Relaxed point defects in SrGeCuLiSe4 (I-4)

Each is one defect in a periodic cell, named by the atoms that it adds and removes. Nearby atoms may have rearranged, and its site needn't be the most stable one. Unless it was free, the lattice is the bulk crystal's, which may come from another functional.

Se in place of one Sr atom (Cu6Ge6Li6Se25Sr5, charge -4), loosely relaxed in r2SCAN:
48
Lattice="-6.7946 0 8.2987 -6.7946 0 -8.2987 -3.3973 -10.1918 -4.1493" pbc="T T T"
Se -8.91 -8.662 -9.5
Sr -6.846 -6.657 -8.334
Se -6.798 -0.056 -8.057
Se -8.854 -4.636 -7.137
Se -11.579 -8.98 -6.899
Li -10.223 -6.736 -6.472
Cu -6.629 -10.008 -6.152
Cu -6.818 -3.575 -6.236
Se -12.299 -5.371 -5.617
Se -8.208 -8.136 -5.548
Se -5.521 -5.48 -5.488
Se -7.901 -1.822 -4.991
Ge -13.648 -6.812 -4.325
Sr -10.397 -3.416 -4.331
Ge -6.963 -6.742 -4.108
Sr -3.426 -3.589 -4.114
Ge -6.637 -0.06 -4.029
Se -12.246 -8.097 -2.923
Se -5.515 -8.133 -2.878
Se -8.453 -5.398 -2.857
Se -5.082 -1.26 -2.667
Li -6.998 -3.239 -2.53
Li -13.814 -10.151 -2.317
Cu -3.533 -6.822 -2.163
Cu -10.249 -0.006 -2.175
Cu -10.384 -6.739 -2.108
Se -9.023 -8.724 -1.538
Se -4.983 -4.984 -1.442
Se -11.574 -4.692 -1.36
Se -8.937 -1.894 -1.264
Se -1.748 -1.404 -0.889
Li -12.874 -2.18 -0.808
Ge -3.446 -3.284 -0.439
Ge -10.277 -10.12 -0.105
Sr -6.87 -6.983 -0.138
Sr -6.746 -0.007 0.02
Ge -10.082 -3.5 0.059
Se -11.668 -8.69 1.119
Se -8.548 -4.756 1.266
Se -4.772 -2.067 1.272
Li -2.342 -0.546 1.372
Se -11.499 -2.345 1.535
Cu -6.815 -3.17 1.866
Se -8.067 -8.186 2.544
Se -8.256 -1.393 2.799
Li -10.575 -8.076 3.34
Se -5.305 -1.239 5.215
Se -8.28 -5.606 5.458

Se in place of one Sr atom (Cu6Ge6Li6Se25Sr5, charge -1, atomic moments summing to 0.8 μB), relaxed in r2SCAN:
48
Lattice="-6.7946 0 8.2987 -6.7946 0 -8.2987 -3.3973 -10.1918 -4.1493" pbc="T T T"
Se -8.866 -8.714 -9.586
Ge -10.105 -10.17 -8.215
Se -8.744 -4.657 -6.968
Se -11.58 -8.907 -6.863
Li -10.191 -6.761 -6.328
Cu -6.76 -3.349 -6.204
Cu -6.638 -10.101 -5.879
Se -12.263 -5.383 -5.571
Se -5.493 -5.354 -5.558
Se -8.103 -8.135 -5.512
Se -8.021 -1.625 -5.114
Ge -13.576 -6.82 -4.232
Ge -6.802 -6.714 -4.16
Sr -10.242 -3.485 -4.119
Se -5.237 -10.098 -3.931
Se -12.139 -8.074 -2.837
Se -5.227 -7.921 -2.782
Se -8.207 -5.47 -2.747
Se -5.19 -1.208 -2.702
Li -13.718 -10.126 -2.356
Li -6.799 -3.307 -2.209
Cu -10.17 -6.82 -2.131
Cu -3.17 -6.709 -2.096
Cu -10.212 -0.001 -2.097
Li -13.399 -3.264 -1.938
Se -8.805 -8.806 -1.479
Se -2.08 -2.16 -1.522
Se -4.733 -4.946 -1.395
Se -11.451 -4.825 -1.355
Se -8.892 -1.966 -1.305
Sr -13.579 -6.749 -0.074
Ge -3.425 -3.47 -0.087
Sr -6.775 -0.002 0
Sr -6.858 -6.871 0.098
Ge -10.196 -3.392 0.054
Se -11.642 -8.835 1.087
Se -4.873 -2.212 1.272
Se -11.648 -2.08 1.34
Se -8.807 -4.79 1.372
Cu -6.873 -3.434 2.012
Li -10.24 -6.987 2.202
Li -3.369 -0.286 2.165
Se -8.105 -1.423 2.676
Se -8.126 -8.297 2.846
Sr -10.17 -3.388 4.035
Ge -6.78 -0.003 4.03
Se -5.298 -1.281 5.339
Se -8.092 -5.4 5.447

Se in place of one Sr atom (Cu6Ge6Li6Se25Sr5, charge -3, atomic moments summing to 0.6 μB), loosely relaxed in r2SCAN:
48
Lattice="-6.7946 0 8.2987 -6.7946 0 -8.2987 -3.3973 -10.1918 -4.1493" pbc="T T T"
Se -8.941 -8.725 -9.606
Se -6.975 -0.303 -8.239
Se -8.784 -4.623 -7.085
Se -11.577 -8.949 -6.912
Li -10.216 -6.725 -6.42
Cu -13.634 -10.17 -6.298
Cu -6.749 -9.918 -6.289
Cu -6.752 -3.517 -6.182
Se -12.298 -5.384 -5.605
Se -8.219 -8.117 -5.511
Se -5.511 -5.482 -5.524
Se -7.952 -1.792 -5.029
Ge -13.645 -6.805 -4.277
Sr -10.387 -3.44 -4.228
Ge -6.924 -6.726 -4.117
Ge -6.684 -0.052 -4.068
Se -12.222 -8.077 -2.881
Se -5.507 -8.045 -2.783
Se -8.375 -5.398 -2.822
Se -5.136 -1.272 -2.741
Li -6.968 -3.217 -2.549
Li -13.75 -10.157 -2.301
Cu -3.469 -6.796 -2.168
Cu -10.334 -6.734 -2.079
Se -8.993 -8.697 -1.492
Se -4.843 -4.887 -1.444
Se -11.536 -4.701 -1.35
Se -8.927 -1.906 -1.292
Se -1.989 -1.511 -1.143
Li -12.902 -2.337 -0.913
Ge -3.453 -3.315 -0.207
Ge -10.248 -10.111 -0.087
Sr -6.855 -6.915 -0.067
Sr -13.636 -6.696 -0.103
Sr -6.766 -0.008 0.042
Ge -10.068 -3.473 0.062
Se -11.688 -8.697 1.123
Se -8.591 -4.767 1.31
Li -2.384 -0.492 1.309
Se -4.782 -2.058 1.358
Se -11.491 -2.293 1.506
Cu -6.82 -3.225 1.912
Se -8.092 -8.216 2.649
Se -8.204 -1.378 2.782
Li -10.622 -8.172 3.379
Sr -10.167 -3.563 4.071
Se -5.273 -1.233 5.216
Se -8.261 -5.544 5.464

Se in place of one Cu atom (Cu5Ge6Li6Se25Sr6, charge +1), loosely relaxed in r2SCAN:
48
Lattice="-6.7946 0 8.2987 -6.7946 0 -8.2987 -3.3973 -10.1918 -4.1493" pbc="T T T"
Se -8.805 -8.954 -9.935
Ge -10.226 -10.177 -8.383
Se -11.593 -8.832 -7.007
Se -8.8 -4.756 -7.007
Cu -13.561 -10.087 -6.231
Cu -6.765 -10.148 -6.218
Cu -6.839 -3.488 -6.245
Li -10.194 -6.799 -6.136
Se -12.309 -5.375 -5.45
Se -8.128 -1.503 -5.501
Se -8.077 -8.217 -5.446
Se -5.472 -5.394 -5.441
Ge -13.571 -6.814 -4.08
Ge -6.811 -6.774 -4.083
Sr -10.253 -3.443 -4.129
Se -5.331 -1.169 -2.871
Se -12.116 -8.125 -2.771
Se -8.227 -5.447 -2.76
Se -12.097 -1.243 -2.8
Se -5.582 -8.209 -2.587
Se -14.815 -5.407 -2.582
Li -6.887 -3.191 -2.337
Se -3.372 -6.862 -2.119
Cu -10.167 -6.787 -2.096
Li -13.435 -3.254 -1.855
Se -4.862 -4.642 -1.506
Se -2.105 -1.973 -1.406
Se -8.903 -8.758 -1.333
Se -11.466 -4.848 -1.338
Se -8.901 -1.895 -1.308
Ge -3.409 -3.416 -0.068
Sr -13.547 -6.857 0.033
Sr -6.849 -6.734 0.044
Ge -10.179 -3.406 0.002
Sr -6.727 -0.014 0
Sr -0.089 -0.013 -0.03
Se -11.682 -2.161 1.328
Se -4.844 -2.171 1.324
Se -11.584 -8.889 1.407
Se -8.777 -4.682 1.414
Li -10.04 -0.173 1.699
Li -10.181 -6.783 2.086
Cu -6.795 -3.424 2.084
Li -3.534 -0.174 2.332
Se -8.071 -1.455 2.799
Se -8.116 -8.2 2.867
Sr -10.175 -3.355 4.14
Ge -6.802 -0.002 4.152

Se in place of one Ge atom (Cu6Ge5Li6Se25Sr6, charge +2), relaxed in r2SCAN:
48
Lattice="-6.7946 0 8.2987 -6.7946 0 -8.2987 -3.3973 -10.1918 -4.1493" pbc="T T T"
Se -8.938 -8.618 -9.794
Se -8.754 -4.686 -6.965
Se -11.773 -8.944 -6.836
Cu -6.795 -3.493 -6.325
Cu -6.666 -10.159 -6.194
Li -10.246 -6.797 -6.139
Se -8.071 -1.562 -5.619
Se -8.115 -8.238 -5.51
Se -5.48 -5.382 -5.517
Se -12.295 -5.33 -5.475
Ge -6.817 -6.796 -4.166
Se -6.801 0.001 -4.174
Ge -13.542 -6.814 -4.147
Sr -10.223 -3.413 -4.105
Se -12.131 -8.095 -2.764
Se -5.363 -8.083 -2.814
Se -8.21 -5.487 -2.792
Se -12.199 -1.335 -2.763
Se -5.192 -1.236 -2.716
Cu -3.423 -6.689 -2.198
Li -13.588 -10.177 -2.112
Cu -10.154 -6.797 -2.08
Li -13.559 -3.439 -2.055
Li -6.779 -3.379 -2.062
Cu -10.314 -0.013 -2.037
Se -2.129 -1.995 -1.418
Se -8.904 -1.947 -1.353
Se -8.872 -8.775 -1.332
Se -11.49 -4.852 -1.334
Se -4.732 -4.832 -1.345
Sr -13.568 -6.81 0.02
Sr -6.824 -6.77 -0.012
Ge -10.186 -3.406 -0.006
Ge -3.426 -3.391 -0.01
Sr -6.795 -0.021 0.064
Se -11.561 -8.858 1.389
Se -8.746 -4.677 1.364
Se -11.627 -2.113 1.359
Se -4.811 -2.108 1.389
Li -10.175 -6.754 2
Cu -6.809 -3.367 2.082
Li -3.396 -0.01 2.052
Se -8.065 -8.211 2.763
Se -8.113 -1.429 2.815
Sr -10.171 -3.428 4.109
Ge -6.796 -0.008 4.15
Se -8.216 -5.539 5.522
Sr -6.805 -0.007 8.25

Se in place of one Ge atom (Cu6Ge5Li6Se25Sr6, charge +1, atomic moments summing to 0.8 μB), loosely relaxed in r2SCAN:
48
Lattice="-6.7946 0 8.2987 -6.7946 0 -8.2987 -3.3973 -10.1918 -4.1493" pbc="T T T"
Se -8.876 -8.649 -9.813
Se -8.765 -4.728 -6.969
Se -11.752 -8.88 -6.782
Cu -6.809 -3.481 -6.323
Cu -13.697 -10.18 -6.177
Cu -6.689 -10.188 -6.184
Li -10.228 -6.801 -6.148
Se -8.125 -1.55 -5.639
Se -8.093 -8.235 -5.506
Se -5.485 -5.381 -5.52
Se -12.297 -5.337 -5.496
Ge -13.566 -6.8 -4.155
Ge -6.803 -6.795 -4.154
Se -6.807 0 -4.165
Sr -10.218 -3.421 -4.13
Se -12.136 -8.09 -2.793
Se -5.355 -8.083 -2.801
Se -8.218 -5.486 -2.799
Se -12.188 -1.328 -2.775
Se -5.224 -1.304 -2.673
Cu -3.393 -6.707 -2.176
Li -13.584 -10.18 -2.13
Cu -10.162 -6.797 -2.088
Li -13.559 -3.433 -2.052
Li -6.787 -3.391 -2.065
Se -8.911 -1.955 -1.361
Se -2.082 -1.998 -1.373
Se -8.874 -8.771 -1.339
Se -11.488 -4.852 -1.338
Se -4.72 -4.832 -1.348
Sr -13.579 -6.815 -0.008
Sr -6.815 -6.782 0
Ge -10.194 -3.403 -0.004
Ge -3.411 -3.401 -0.006
Sr -6.797 -0.018 0.04
Se -11.576 -8.87 1.384
Se -8.744 -4.677 1.352
Se -11.625 -2.109 1.36
Se -4.812 -2.108 1.38
Li -10.187 -6.751 2.009
Li -3.398 -0.003 2.038
Cu -6.808 -3.359 2.075
Se -8.118 -8.199 2.788
Se -8.116 -1.421 2.811
Sr -10.174 -3.416 4.128
Ge -6.795 -0.004 4.148
Se -8.203 -5.492 5.503
Sr -6.803 -0.002 8.284

Li in place of one Se atom (Cu6Ge6Li7Se23Sr6, charge +1), relaxed in r2SCAN:
48
Lattice="-6.7946 0 8.2987 -6.7946 0 -8.2987 -3.3973 -10.1918 -4.1493" pbc="T T T"
Se -8.812 -8.555 -9.229
Ge -10.161 -10.126 -8.1
Se -8.746 -4.706 -6.809
Se -11.583 -8.819 -6.748
Li -10.558 -6.474 -6.69
Li -7.913 -8.777 -6.58
Cu -13.622 -10.185 -6.23
Cu -6.722 -3.435 -6.069
Se -5.509 -5.459 -5.516
Se -12.416 -5.248 -5.457
Se -7.944 -1.416 -5.346
Ge -7.012 -7.112 -4.461
Ge -13.677 -6.811 -4.202
Sr -3.524 -3.515 -4.164
Sr -10.118 -3.422 -4.147
Se -5.428 -8.191 -2.854
Se -8.178 -5.591 -2.936
Se -12.215 -8.01 -2.782
Li -13.529 -3.516 -2.602
Se -5.268 -1.141 -2.479
Cu -2.962 -0.595 -2.379
Cu -10.188 -6.701 -2.201
Li -13.67 -10.08 -1.959
Cu -3.528 -6.897 -2.034
Li -6.849 -3.483 -2.036
Se -11.434 -4.678 -1.507
Se -9.036 -8.739 -1.378
Se -8.881 -1.916 -1.377
Se -4.728 -4.874 -1.29
Se -1.829 -2.276 -1.287
Sr -6.928 -6.827 -0.124
Sr -13.413 -6.386 -0.148
Ge -10.303 -10.162 0.014
Ge -10.213 -3.309 -0.018
Sr -0.058 -0.043 -0.005
Ge -3.384 -3.462 0.058
Sr -6.957 -0.05 0.2
Se -8.783 -4.65 1.294
Se -11.829 -8.87 1.361
Se -4.777 -2.075 1.395
Se -11.632 -2.048 1.39
Li -10.207 -6.758 2.12
Cu -6.851 -3.278 2.051
Li -3.378 0 2.218
Se -8.167 -8.257 2.749
Se -8.229 -1.439 2.868
Se -8.336 -5.576 5.469
Se -5.422 -1.244 5.481

Li in place of one Se atom (Cu6Ge6Li7Se23Sr6, charge -1), loosely relaxed in r2SCAN:
48
Lattice="-6.7946 0 8.2987 -6.7946 0 -8.2987 -3.3973 -10.1918 -4.1493" pbc="T T T"
Se -8.801 -8.559 -9.17
Ge -10.172 -10.136 -8.077
Li -10.663 -6.386 -7.065
Se -8.72 -4.682 -6.761
Se -11.577 -8.819 -6.719
Se -5.512 -8.618 -6.679
Li -7.973 -8.782 -6.445
Cu -6.683 -3.368 -6.062
Se -5.508 -5.343 -5.395
Se -12.391 -5.246 -5.442
Se -7.954 -1.392 -5.362
Ge -7.015 -7.046 -4.356
Ge -13.654 -6.829 -4.21
Sr -10.07 -3.456 -4.082
Se -5.318 -8.152 -2.847
Se -8.092 -5.434 -2.771
Se -12.046 -1.476 -2.844
Se -12.197 -7.99 -2.74
Li -13.453 -3.559 -2.579
Cu -2.904 -0.601 -2.558
Se -5.267 -1.175 -2.493
Cu -10.058 -6.78 -2.121
Cu -10.26 -0.061 -2.056
Li -6.675 -10.187 -2.023
Cu -3.438 -6.895 -1.998
Li -6.75 -3.441 -1.965
Li -13.607 -10.071 -1.787
Se -8.805 -8.824 -1.698
Se -11.384 -4.774 -1.426
Se -1.878 -2.31 -1.348
Se -8.8 -1.94 -1.31
Se -4.694 -4.953 -1.168
Sr -7.021 -6.874 -0.194
Sr -13.457 -6.384 -0.074
Ge -10.189 -3.318 0.006
Ge -3.374 -3.457 0.104
Ge -10.097 -9.934 0.204
Sr -6.984 -0.09 0.321
Se -11.621 -1.983 1.347
Se -8.799 -4.661 1.366
Se -4.763 -2.097 1.443
Li -10.364 -6.813 2.118
Cu -6.888 -3.24 2.202
Se -8.163 -8.247 2.677
Se -8.179 -1.342 3.034
Sr -10.229 -3.465 4.09
Se -8.31 -5.57 5.45
Sr -6.903 -0.034 8.051

Li in place of one Ge atom (Cu6Ge5Li7Se24Sr6, charge -3), relaxed in r2SCAN:
48
Lattice="-6.7946 0 8.2987 -6.7946 0 -8.2987 -3.3973 -10.1918 -4.1493" pbc="T T T"
Se -8.772 -8.8 -9.71
Sr -6.886 -6.89 -8.405
Sr -6.806 -0.01 -7.961
Se -8.804 -4.803 -6.96
Se -11.628 -8.813 -6.887
Cu -13.545 -10.082 -6.274
Li -10.259 -6.851 -6.255
Cu -6.893 -3.324 -6.169
Se -8.038 -8.21 -5.539
Se -12.323 -5.302 -5.505
Se -5.496 -5.304 -5.465
Se -8.215 -1.434 -5.543
Sr -10.127 -3.333 -4.265
Ge -13.602 -6.782 -4.168
Ge -6.784 -6.777 -4.145
Li -6.789 -0.023 -4.138
Sr -3.454 -3.309 -4.036
Se -12.082 -8.075 -2.888
Se -8.223 -5.45 -2.806
Se -5.391 -8.047 -2.723
Se -5.346 -1.409 -2.712
Li -13.589 -10.124 -2.12
Cu -10.167 -6.757 -2.139
Li -13.513 -3.368 -2.114
Li -6.721 -3.384 -2.09
Cu -3.442 -0.094 -2.113
Cu -3.28 -6.887 -1.986
Se -8.884 -8.739 -1.369
Se -8.964 -1.994 -1.417
Se -11.534 -4.859 -1.322
Se -4.644 -4.922 -1.339
Se -1.967 -2.005 -1.277
Sr -6.806 -0.016 -0.311
Ge -10.192 -10.179 -0.023
Ge -10.208 -3.419 -0.004
Ge -3.383 -3.421 -0.01
Sr -6.724 -6.893 0.107
Se -11.65 -8.922 1.35
Se -8.752 -4.73 1.322
Se -4.877 -2.113 1.289
Se -11.582 -2.147 1.428
Cu -6.845 -3.361 2.029
Li -10.261 -6.774 2.085
Li -3.388 -0.062 2.085
Se -8.125 -1.415 2.786
Se -8.226 -8.187 2.867
Se -8.158 -5.404 5.485
Se -5.314 -1.253 5.467

Li in place of one Ge atom (Cu6Ge5Li7Se24Sr6, charge -2, atomic moments summing to 0.8 μB), relaxed in r2SCAN:
48
Lattice="-6.7946 0 8.2987 -6.7946 0 -8.2987 -3.3973 -10.1918 -4.1493" pbc="T T T"
Se -8.79 -8.791 -9.731
Sr -6.812 -0.01 -8.018
Se -8.796 -4.81 -6.962
Se -11.645 -8.825 -6.892
Cu -13.578 -10.077 -6.3
Li -10.286 -6.852 -6.22
Cu -6.899 -3.385 -6.18
Se -8.198 -1.47 -5.572
Se -8.032 -8.209 -5.533
Se -12.333 -5.291 -5.489
Se -5.468 -5.317 -5.464
Ge -13.596 -6.796 -4.173
Sr -10.15 -3.342 -4.242
Ge -6.778 -6.773 -4.141
Li -6.793 -0.03 -4.148
Sr -3.439 -3.295 -4.041
Se -12.076 -8.072 -2.881
Se -8.204 -5.446 -2.794
Se -5.387 -8.051 -2.711
Se -5.333 -1.388 -2.705
Li -13.58 -10.117 -2.134
Cu -10.157 -6.752 -2.139
Li -13.513 -3.384 -2.112
Li -6.734 -3.359 -2.078
Cu -3.421 -0.087 -2.114
Cu -3.28 -6.854 -1.967
Se -8.886 -8.743 -1.364
Se -8.975 -1.974 -1.404
Se -11.534 -4.861 -1.327
Se -4.643 -4.901 -1.346
Se -1.967 -2.011 -1.297
Sr -6.796 -0.017 -0.29
Sr -13.647 -6.915 -0.099
Ge -10.193 -10.175 -0.014
Ge -10.226 -3.414 -0.005
Ge -3.373 -3.409 -0.012
Sr -6.742 -6.868 0.112
Se -8.763 -4.704 1.323
Se -4.876 -2.127 1.293
Se -11.637 -8.915 1.37
Se -11.603 -2.141 1.434
Cu -6.853 -3.355 2.031
Li -10.241 -6.768 2.052
Li -3.4 -0.081 2.09
Se -8.113 -1.404 2.782
Se -8.222 -8.192 2.851
Se -8.167 -5.436 5.502
Se -5.324 -1.265 5.473

Sr in place of one Se atom (Cu6Ge6Li6Se23Sr7, charge +2), loosely relaxed in r2SCAN:
48
Lattice="-6.7946 0 8.2987 -6.7946 0 -8.2987 -3.3973 -10.1918 -4.1493" pbc="T T T"
Se -8.76 -8.682 -9.424
Sr -6.814 -0.015 -8.267
Li -10.865 -6.177 -7.287
Se -11.495 -8.768 -6.813
Se -8.66 -4.859 -6.839
Sr -8.493 -8.255 -6.346
Cu -13.57 -10.146 -6.186
Cu -6.688 -3.493 -6.056
Se -12.37 -5.264 -5.465
Se -5.453 -5.471 -5.428
Se -7.958 -1.48 -5.401
Ge -13.623 -6.822 -4.215
Ge -6.847 -7.031 -4.128
Sr -10.063 -3.476 -4.143
Sr -3.504 -3.524 -4.115
Ge -6.763 -0.004 -4.055
Se -12.125 -8.041 -2.844
Se -8.092 -5.493 -2.734
Se -5.318 -8.17 -2.628
Li -13.502 -3.459 -2.598
Se -5.297 -1.163 -2.464
Cu -3.017 -0.552 -2.3
Cu -10.138 -6.68 -2.183
Li -13.6 -10.155 -1.999
Cu -3.381 -6.847 -2.011
Li -6.8 -3.436 -1.882
Se -11.387 -4.628 -1.548
Se -9.061 -8.764 -1.37
Se -8.868 -1.882 -1.381
Se -1.812 -2.253 -1.258
Se -4.683 -4.917 -1.203
Sr -13.241 -6.435 -0.318
Sr -7.041 -6.841 -0.07
Ge -10.19 -3.288 -0.014
Ge -10.304 -10.161 0.081
Ge -3.307 -3.483 0.086
Sr -7 -0.269 0.374
Se -8.775 -4.617 1.324
Se -11.839 -8.857 1.422
Se -11.625 -2.07 1.395
Se -4.696 -2.132 1.467
Cu -6.816 -3.305 2.115
Li -10.176 -6.745 2.181
Li -3.369 -0.005 2.282
Se -8.132 -8.252 2.747
Se -8.207 -1.498 2.973
Se -8.253 -5.56 5.47
Se -5.385 -1.217 5.509

Sr in place of one Li atom (Cu6Ge6Li5Se24Sr7, charge +1), loosely relaxed in r2SCAN:
48
Lattice="-6.7946 0 8.2987 -6.7946 0 -8.2987 -3.3973 -10.1918 -4.1493" pbc="T T T"
Se -8.864 -8.743 -9.641
Sr -6.795 -6.794 -8.286
Se -11.652 -8.959 -6.954
Se -8.71 -4.661 -6.94
Cu -6.759 -3.366 -6.224
Se -5.488 -5.38 -5.523
Se -8.065 -1.411 -5.51
Se -7.855 -8.532 -5.432
Sr -10.203 -6.793 -5.364
Ge -6.722 -6.867 -4.169
Ge -13.674 -6.729 -4.161
Sr -10.218 -3.166 -4.1
Ge -6.742 -0.009 -4.149
Se -12.067 -8.049 -2.98
Se -8.303 -5.543 -2.962
Se -5.329 -1.333 -2.789
Se -5.33 -8.08 -2.718
Se -15.053 -5.528 -2.697
Li -13.616 -10.114 -2.246
Li -13.567 -3.458 -2.169
Li -6.819 -3.437 -2.22
Cu -3.203 -0.211 -2.167
Li -6.759 -10.174 -2.146
Cu -10.228 -0.024 -2.096
Cu -10.188 -6.794 -2.011
Cu -3.419 -6.773 -2.029
Se -8.871 -8.775 -1.402
Se -11.522 -4.851 -1.374
Se -8.914 -2.001 -1.394
Se -4.762 -4.842 -1.318
Se -2.013 -2.085 -1.344
Ge -10.2 -10.148 -0.029
Sr -6.821 -6.826 0.002
Ge -10.226 -3.419 -0.031
Ge -3.413 -3.433 -0.001
Sr -6.781 -0.238 0.008
Sr -0.027 -0.01 -0.003
Se -11.591 -8.863 1.343
Se -8.77 -4.681 1.31
Se -11.601 -2.099 1.352
Se -4.779 -2.108 1.411
Cu -6.955 -3.148 1.981
Li -10.178 -6.781 2.068
Se -8.101 -8.218 2.781
Se -8.214 -1.313 2.797
Se -5.756 -5.046 2.889
Sr -10.179 -3.423 4.146
Se -5.432 -1.261 5.534

Sr in place of one Cu atom (Cu5Ge6Li6Se24Sr7, charge +1), loosely relaxed in r2SCAN:
48
Lattice="-6.7946 0 8.2987 -6.7946 0 -8.2987 -3.3973 -10.1918 -4.1493" pbc="T T T"
Se -8.502 -9.1 -9.738
Sr -10.189 -6.786 -9.41
Sr -6.808 -0.04 -8.309
Se -11.525 -8.778 -7.18
Se -8.873 -4.874 -7.123
Cu -13.521 -10.042 -6.329
Cu -6.939 -3.547 -6.297
Li -10.238 -6.861 -5.719
Se -12.32 -5.371 -5.565
Se -8.076 -8.233 -5.539
Se -5.493 -5.381 -5.495
Se -8.068 -1.505 -5.525
Ge -13.606 -6.772 -4.173
Ge -6.788 -6.823 -4.16
Sr -10.252 -3.406 -4.162
Ge -6.673 -0.079 -4.242
Sr -3.448 -3.349 -4.142
Se -12.112 -8.1 -2.901
Se -5.456 -8.192 -2.779
Se -8.237 -5.496 -2.849
Se -12.102 -1.247 -2.817
Se -5.386 -1.28 -2.719
Li -7.01 -3.21 -2.273
Cu -10.193 -6.783 -2.187
Li -13.527 -3.347 -2.11
Cu -3.372 -0.005 -2.054
Li -6.783 -10.176 -1.875
Se -11.443 -4.81 -1.452
Se -8.945 -8.759 -1.387
Se -2.115 -1.991 -1.361
Se -5.09 -4.504 -1.332
Se -8.916 -1.823 -1.313
Sr -13.308 -6.858 -0.025
Sr -7.06 -6.73 0.011
Ge -10.202 -3.378 -0.049
Ge -3.492 -3.343 -0.017
Sr -6.668 -0.065 0.044
Se -11.716 -2.216 1.299
Se -11.57 -8.917 1.438
Se -8.791 -4.619 1.375
Se -4.744 -2.065 1.505
Li -10.037 -0.245 1.644
Li -10.181 -6.758 2.113
Cu -6.765 -3.354 2.091
Se -8.118 -8.207 2.796
Se -8.096 -1.46 2.823
Ge -6.806 0 4.152
Se -8.121 -5.394 5.519

Cu in place of one Se atom (Cu7Ge6Li6Se23Sr6, charge +1), loosely relaxed in r2SCAN:
48
Lattice="-6.7946 0 8.2987 -6.7946 0 -8.2987 -3.3973 -10.1918 -4.1493" pbc="T T T"
Se -8.916 -8.61 -9.589
Sr -6.789 -0.018 -8.225
Ge -10.127 -9.999 -8.149
Se -8.801 -4.692 -6.853
Se -11.575 -8.747 -6.78
Cu -13.546 -10.162 -6.224
Cu -6.783 -3.425 -6.096
Li -10.246 -6.634 -5.894
Cu -7.743 -8.864 -5.762
Se -5.543 -5.451 -5.554
Se -12.38 -5.266 -5.476
Se -7.94 -1.435 -5.241
Ge -6.963 -7.083 -4.47
Ge -13.662 -6.787 -4.197
Sr -3.478 -3.472 -4.173
Sr -10.207 -3.352 -4.143
Se -8.311 -5.656 -3.072
Se -5.449 -8.153 -2.882
Se -12.235 -8.047 -2.784
Li -13.503 -3.5 -2.404
Se -5.19 -0.826 -2.421
Cu -2.838 -0.447 -2.366
Cu -10.223 -6.816 -2.221
Cu -3.563 -6.773 -2.183
Li -6.963 -3.512 -2.197
Li -13.673 -10.125 -2.01
Se -8.929 -8.764 -1.378
Se -11.449 -4.788 -1.43
Se -4.79 -4.76 -1.428
Se -8.883 -1.956 -1.371
Se -1.839 -2.213 -1.274
Sr -6.808 -6.797 -0.072
Sr -13.556 -6.577 -0.1
Ge -10.212 -10.156 0.026
Ge -10.205 -3.375 -0.005
Ge -3.423 -3.447 0.005
Sr -6.97 -0.06 0.196
Se -11.664 -8.794 1.343
Se -8.738 -4.661 1.321
Se -11.616 -2.104 1.412
Se -4.783 -2.06 1.369
Li -10.166 -6.739 2.115
Cu -6.827 -3.254 2.074
Li -3.337 -0.025 2.19
Se -8.134 -8.246 2.761
Se -8.195 -1.406 2.898
Se -8.309 -5.522 5.466
Se -5.38 -1.243 5.539

Cu in place of one Se atom (Cu7Ge6Li6Se23Sr6, charge -1), loosely relaxed in r2SCAN:
48
Lattice="-6.7946 0 8.2987 -6.7946 0 -8.2987 -3.3973 -10.1918 -4.1493" pbc="T T T"
Se -8.844 -8.7 -9.561
Ge -10.152 -10.112 -8.215
Se -11.55 -8.835 -6.808
Se -8.753 -4.732 -6.796
Li -10.286 -6.684 -6.107
Cu -6.788 -3.334 -6.105
Cu -7.488 -8.539 -5.653
Se -12.345 -5.281 -5.484
Se -5.526 -5.279 -5.425
Se -8.056 -1.359 -5.429
Ge -13.63 -6.807 -4.222
Ge -7.007 -6.808 -4.249
Sr -10.174 -3.324 -4.09
Se -5.351 -8.059 -2.883
Se -12.165 -8.033 -2.815
Se -8.201 -5.354 -2.753
Se -12.142 -1.356 -2.795
Se -5.405 -1.295 -2.639
Li -13.5 -3.478 -2.376
Li -6.698 -10.18 -2.249
Cu -10.114 -6.784 -2.16
Cu -3.412 -6.825 -2.17
Cu -3.268 -0.531 -2.205
Cu -10.233 -0.045 -2.057
Li -13.563 -10.168 -2.014
Li -6.783 -3.414 -1.953
Se -8.745 -8.788 -1.791
Se -11.48 -4.812 -1.385
Se -4.702 -4.882 -1.324
Se -1.924 -2.231 -1.296
Se -8.865 -1.968 -1.313
Sr -6.88 -6.877 -0.161
Sr -13.568 -6.608 -0.065
Ge -10.136 -9.932 0.023
Ge -10.225 -3.378 0.013
Ge -3.391 -3.513 0.058
Sr -6.885 -0.088 0.159
Se -8.809 -4.735 1.336
Se -4.776 -2.137 1.381
Se -11.632 -2.036 1.356
Se -12.167 -8.832 1.556
Cu -6.888 -3.329 2.087
Li -10.368 -6.807 2.199
Se -8.129 -8.24 2.691
Se -8.118 -1.38 2.856
Sr -10.208 -3.384 4.098
Se -8.271 -5.521 5.431
Sr -6.85 -0.008 8.195
